Relaxed point defects in Al2BeGeAs4 (I-42m)

Each is one defect in a periodic cell, named by the atoms that it adds and removes. Nearby atoms may have rearranged, and its site needn't be the most stable one. Unless it was free, the lattice is the bulk crystal's, which may come from another functional.

One interstitial H atom (Al12As24Be6Ge6H, charge +1), loosely relaxed in r2SCAN:
49
Lattice="2.7711 -8.3132 -5.5741 2.7711 8.3132 -5.5741 8.3132 -2.7711 5.5741" pbc="T T T"
Al 5.54 -2.791 -8.369
As 6.77 1.195 -7.118
As 7 -4.089 -6.917
As 4.032 -1.506 -6.939
As 9.63 -1.459 -6.889
As 4.087 4.102 -6.894
H 7.734 1.761 -6.048
Be 2.773 -8.299 -5.571
Ge 5.543 -5.543 -5.585
Be 8.304 -2.781 -5.572
Ge 5.429 -0.114 -5.53
As 4.116 -4.068 -4.251
As 9.627 -4.089 -4.253
As 4.078 6.965 -4.278
As 7.003 -6.974 -4.241
As 7.002 -1.456 -4.242
As 12.53 -1.453 -4.248
As 4.082 1.463 -4.249
As 9.67 1.461 -4.209
As 6.985 4.127 -4.218
Al 5.603 -8.413 -2.879
Al 2.715 -5.454 -2.845
Al 8.331 -5.541 -2.78
Al 11.066 -2.766 -2.795
Al 5.544 -2.748 -2.774
Al 2.77 0.018 -2.775
Al 8.299 0.019 -2.78
Al 5.546 2.763 -2.786
As 9.775 -6.856 -1.332
As 6.91 -4.172 -1.345
As 4.24 -1.288 -1.334
As 9.78 -1.289 -1.349
As 1.311 1.324 -1.332
As 6.857 1.326 -1.331
As 9.771 4.239 -1.323
Ge 8.321 -8.3 -0.015
Be 11.062 -5.55 0.015
Ge 2.79 -2.754 -0.026
Ge 8.345 -2.725 0.013
Be 5.55 0.02 0.015
Be 11.078 0.012 0.002
Ge 8.315 2.776 -0.002
Be 5.788 -5.263 0.221
As 9.777 -4.203 1.333
As 6.863 -1.302 1.334
As 9.761 1.317 1.323
Al 8.341 -5.501 2.813
Al 5.563 -2.747 2.809
Al 8.318 0.007 2.788

One interstitial H atom (Al12As24Be6Ge6H, charge -1), loosely relaxed in r2SCAN:
49
Lattice="2.7711 -8.3132 -5.5741 2.7711 8.3132 -5.5741 8.3132 -2.7711 5.5741" pbc="T T T"
Al 5.57 -2.742 -8.353
As 7.022 -4.06 -6.898
As 4.106 -1.457 -6.869
As 9.662 -1.425 -6.903
As 7.02 1.457 -6.886
As 4.107 4.094 -6.896
Ge 5.51 -5.53 -5.609
Be 8.34 -2.732 -5.561
Be 2.793 2.785 -5.552
Be 2.817 -2.744 -5.46
Ge 5.561 0.008 -5.538
Ge 11.095 -0.001 -5.484
As 6.953 -7.012 -4.297
As 7.022 4.089 -4.251
As 4.1 7.029 -4.255
As 4.135 -4.077 -4.199
As 9.666 -4.03 -4.24
As 12.573 -1.467 -4.201
As 7.022 -1.44 -4.214
As 4.103 1.468 -4.22
As 9.627 1.467 -4.198
H 9.724 -6.9 -3.78
Al 8.574 -5.777 -2.93
Al 5.556 -8.294 -2.789
Al 2.801 -5.533 -2.765
Al 5.568 2.79 -2.776
Al 5.61 -2.804 -2.746
Al 11.111 -2.761 -2.748
Al 8.319 0.019 -2.74
Al 2.74 0.056 -2.749
As 6.985 -4.322 -1.426
As 4.226 -1.321 -1.368
As 1.239 1.452 -1.439
As 9.781 -1.315 -1.304
As 6.87 1.345 -1.305
As 9.797 4.263 -1.346
As 9.795 -6.842 -1.105
Be 5.601 -5.518 -0.02
Ge 2.792 -2.754 0.009
Ge 8.312 -2.823 -0.014
Be 5.524 -0.009 -0.014
Be 0.039 0.064 -0.039
Ge 8.349 2.82 0.017
As 6.841 -1.359 1.276
As 9.813 1.362 1.326
As 9.787 -4.199 1.37
Al 8.079 0.265 2.636
Al 8.334 -5.523 2.804
Al 5.56 -2.761 2.782

One interstitial H atom (Al12As24Be6Ge6H, atomic moments summing to 0.4 μB), loosely relaxed in r2SCAN:
49
Lattice="2.7711 -8.3132 -5.5741 2.7711 8.3132 -5.5741 8.3132 -2.7711 5.5741" pbc="T T T"
Al 5.535 -2.784 -8.367
As 6.766 1.191 -7.141
As 7.006 -4.081 -6.921
As 4.019 -1.524 -6.928
As 9.601 -1.465 -6.909
As 4.093 4.085 -6.906
H 7.751 1.844 -6.163
Be 2.769 -8.306 -5.571
Ge 5.541 -5.536 -5.573
Be 8.307 -2.778 -5.578
Be 2.774 2.786 -5.579
Ge 5.437 -0.106 -5.528
As 4.056 6.981 -4.276
As 7.013 -6.981 -4.233
As 4.105 -4.056 -4.231
As 9.614 -4.065 -4.244
As 7.024 -1.472 -4.24
As 12.554 -1.476 -4.241
As 4.067 1.48 -4.245
As 9.653 1.473 -4.202
As 6.996 4.108 -4.221
Al 5.59 -8.412 -2.887
Al 2.714 -5.475 -2.847
Al 8.335 -5.537 -2.776
Al 11.083 -2.767 -2.789
Al 5.553 -2.746 -2.768
Al 2.771 0.019 -2.773
Al 8.303 0.021 -2.78
Al 5.55 2.763 -2.785
As 9.78 -6.848 -1.335
As 6.906 -4.181 -1.334
As 4.249 -1.281 -1.336
As 9.791 -1.284 -1.348
As 1.305 1.315 -1.326
As 6.854 1.318 -1.326
As 9.775 4.248 -1.333
Ge 8.309 -8.313 -0.005
Be 11.058 -5.558 0.024
Ge 2.785 -2.759 -0.016
Ge 8.346 -2.725 0.018
Be 5.551 0.019 0.017
Ge 8.317 2.783 0.013
Be 5.785 -5.281 0.22
As 9.78 -4.215 1.345
As 6.857 -1.296 1.346
As 9.778 1.301 1.324
Al 8.333 -5.514 2.818
Al 5.547 -2.753 2.808
Al 8.321 0.013 2.793
